Relaxed surfaces of SnCr2O6 (P42/mnm)

Miller indices refer to the conventional cell with roughly a = 4.5 Å, c = 9.1 Å. A slab's termination, or an adsorbate's site, needn't be the most stable one. Unless it was free, the lattice is the bulk crystal's, which may come from another functional.

A (110) slab (12 Cr, 36 O and 6 Sn atoms, net moment 24 μB), relaxed in RPBE:
54
Lattice="6.5253 0 0 0 9.1817 0 0 0 23.4597" pbc="T T F"
O 0 2.89 7.2
O 0 6.292 7.2
O 0 0 7.304
O 2.005 1.617 8.243
O 4.52 1.617 8.243
O 2.005 7.565 8.243
O 4.52 7.565 8.243
Cr 0 1.532 8.278
O 2.087 4.591 8.334
O 4.438 4.591 8.334
Cr 0 7.65 8.278
Sn 3.263 0 8.499
Sn 0 4.591 8.479
Cr 3.263 3.068 8.595
Cr 3.263 6.113 8.595
O 0 0 9.631
O 0 2.944 9.773
O 0 6.238 9.773
O 3.263 2.981 10.4
O 3.263 6.201 10.4
O 3.263 0 10.524
Sn 0 0 11.73
Cr 3.263 1.502 11.73
O 1.337 1.609 11.73
O 5.188 1.609 11.73
Cr 0 3.036 11.73
O 1.209 4.591 11.73
Sn 3.263 4.591 11.73
O 5.316 4.591 11.73
Cr 0 6.146 11.73
O 1.337 7.572 11.73
O 5.188 7.572 11.73
Cr 3.263 7.68 11.73
O 3.263 0 12.936
O 3.263 2.981 13.06
O 3.263 6.201 13.06
O 0 2.944 13.687
O 0 6.238 13.687
O 0 0 13.828
Cr 3.263 3.068 14.865
Cr 3.263 6.113 14.865
Sn 3.263 0 14.96
Sn 0 4.591 14.981
O 2.087 4.591 15.125
O 4.438 4.591 15.125
Cr 0 1.532 15.181
O 2.005 1.617 15.216
O 4.52 1.617 15.216
Cr 0 7.65 15.181
O 2.005 7.565 15.216
O 4.52 7.565 15.216
O 0 0 16.156
O 0 2.89 16.26
O 0 6.292 16.26

A (110) slab with O added as an adsorbate (12 Cr, 37 O and 6 Sn atoms, net moment 22 μB), relaxed in RPBE with the first 33 atoms held:
55
Lattice="6.5253 0 0 0 9.1817 0 0 0 23.4597" pbc="T T F"
O 0 2.89 5.95
O 0 6.292 5.95
O 0 0 6.054
Cr 0 1.532 7.028
O 2.005 1.617 6.993
O 4.52 1.617 6.993
Cr 0 7.65 7.028
O 2.005 7.565 6.993
O 4.52 7.565 6.993
O 2.087 4.591 7.084
O 4.438 4.591 7.084
Sn 3.263 0 7.249
Sn 0 4.591 7.229
Cr 3.263 3.068 7.345
Cr 3.263 6.113 7.345
O 0 0 8.381
O 0 2.944 8.523
O 0 6.238 8.523
O 3.263 2.981 9.15
O 3.263 6.201 9.15
O 3.263 0 9.274
Sn 0 0 10.48
Cr 3.263 1.502 10.48
O 1.337 1.609 10.48
O 5.188 1.609 10.48
Cr 0 3.036 10.48
O 1.209 4.591 10.48
Sn 3.263 4.591 10.48
O 5.316 4.591 10.48
Cr 0 6.146 10.48
O 1.337 7.572 10.48
O 5.188 7.572 10.48
Cr 3.263 7.68 10.48
O 3.263 0 11.675
O 3.263 2.894 11.678
O 3.263 6.22 11.818
O 0 2.983 12.429
O 0 6.216 12.369
O 0 0.042 12.659
Cr 3.263 6.172 13.614
Sn 3.263 0.091 13.684
Sn 0 4.66 13.703
Cr 0 1.672 13.827
O 2.094 4.65 13.886
O 4.431 4.65 13.886
O 2.002 1.693 13.986
O 4.524 1.693 13.986
O 2.002 7.655 13.993
O 4.523 7.655 13.993
Cr 0 7.846 14.101
Cr 3.263 3.171 14.334
O 0 3.002 14.983
O 0 6.374 14.963
O 0 9.156 15.104
O 3.263 3.21 15.895

A (110) slab with OH added as an adsorbate (12 Cr, 1 H, 37 O and 6 Sn atoms, net moment 23 μB), relaxed in RPBE with the first 33 atoms held:
56
Lattice="6.5253 0 0 0 9.1817 0 0 0 23.4597" pbc="T T F"
O 0 2.89 5.95
O 0 6.292 5.95
O 0 0 6.054
Cr 0 1.532 7.028
O 2.005 1.617 6.993
O 4.52 1.617 6.993
Cr 0 7.65 7.028
O 2.005 7.565 6.993
O 4.52 7.565 6.993
O 2.087 4.591 7.084
O 4.438 4.591 7.084
Sn 3.263 0 7.249
Sn 0 4.591 7.229
Cr 3.263 3.068 7.345
Cr 3.263 6.113 7.345
O 0 0 8.381
O 0 2.944 8.523
O 0 6.238 8.523
O 3.263 2.981 9.15
O 3.263 6.201 9.15
O 3.263 0 9.274
Sn 0 0 10.48
Cr 3.263 1.502 10.48
O 1.337 1.609 10.48
O 5.188 1.609 10.48
Cr 0 3.036 10.48
O 1.209 4.591 10.48
Sn 3.263 4.591 10.48
O 5.316 4.591 10.48
Cr 0 6.146 10.48
O 1.337 7.572 10.48
O 5.188 7.572 10.48
Cr 3.263 7.68 10.48
O 3.26 9.171 11.668
O 3.273 2.977 11.801
O 3.268 6.239 11.797
O 6.508 2.972 12.411
O 6.508 6.228 12.363
O 0.019 9.176 12.63
Cr 3.259 6.15 13.571
Sn 3.25 0.036 13.679
Sn 6.514 4.646 13.684
O 2.072 4.664 13.69
Cr 6.502 1.625 13.794
O 1.961 1.59 13.938
O 4.543 1.623 13.859
Cr 3.245 3.131 13.886
O 4.432 4.731 13.871
O 2.024 7.577 13.989
O 4.537 7.63 13.981
Cr 6.496 7.796 14.078
O 0.005 2.968 14.944
O 0.019 6.344 14.963
O 6.523 9.124 15.067
O 3.208 3.234 15.691
H 2.551 2.609 16.058

A (110) slab (12 Cr, 36 O and 6 Sn atoms, net moment 24 μB), relaxed in RPBE with the first 33 atoms held:
54
Lattice="6.5253 0 0 0 9.1817 0 0 0 23.4597" pbc="T T F"
O 0 2.89 5.95
O 0 6.292 5.95
O 0 0 6.054
Cr 0 1.532 7.028
O 2.005 1.617 6.993
O 4.52 1.617 6.993
Cr 0 7.65 7.028
O 2.005 7.565 6.993
O 4.52 7.565 6.993
O 2.087 4.591 7.084
O 4.438 4.591 7.084
Sn 3.263 0 7.249
Sn 0 4.591 7.229
Cr 3.263 3.068 7.345
Cr 3.263 6.113 7.345
O 0 0 8.381
O 0 2.944 8.523
O 0 6.238 8.523
O 3.263 2.981 9.15
O 3.263 6.201 9.15
O 3.263 0 9.274
Sn 0 0 10.48
Cr 3.263 1.502 10.48
O 1.337 1.609 10.48
O 5.188 1.609 10.48
Cr 0 3.036 10.48
O 1.209 4.591 10.48
Sn 3.263 4.591 10.48
O 5.316 4.591 10.48
Cr 0 6.146 10.48
O 1.337 7.572 10.48
O 5.188 7.572 10.48
Cr 3.263 7.68 10.48
O 3.263 0.002 11.686
O 3.263 2.988 11.809
O 3.263 6.213 11.815
O 6.524 2.972 12.427
O 6.523 6.222 12.386
O 0.002 0.001 12.627
Cr 3.259 3.105 13.618
Cr 3.263 6.146 13.618
Sn 3.259 0.036 13.708
Sn 6.524 4.638 13.706
Cr 6.52 1.63 13.838
O 4.527 1.646 13.948
O 2.087 4.638 13.866
O 4.435 4.637 13.87
O 1.995 1.646 13.95
O 2.004 7.606 14.005
O 4.523 7.613 14.002
Cr 6.519 7.788 14.067
O 0 2.968 14.984
O 6.524 6.344 14.977
O 0 9.144 15.042
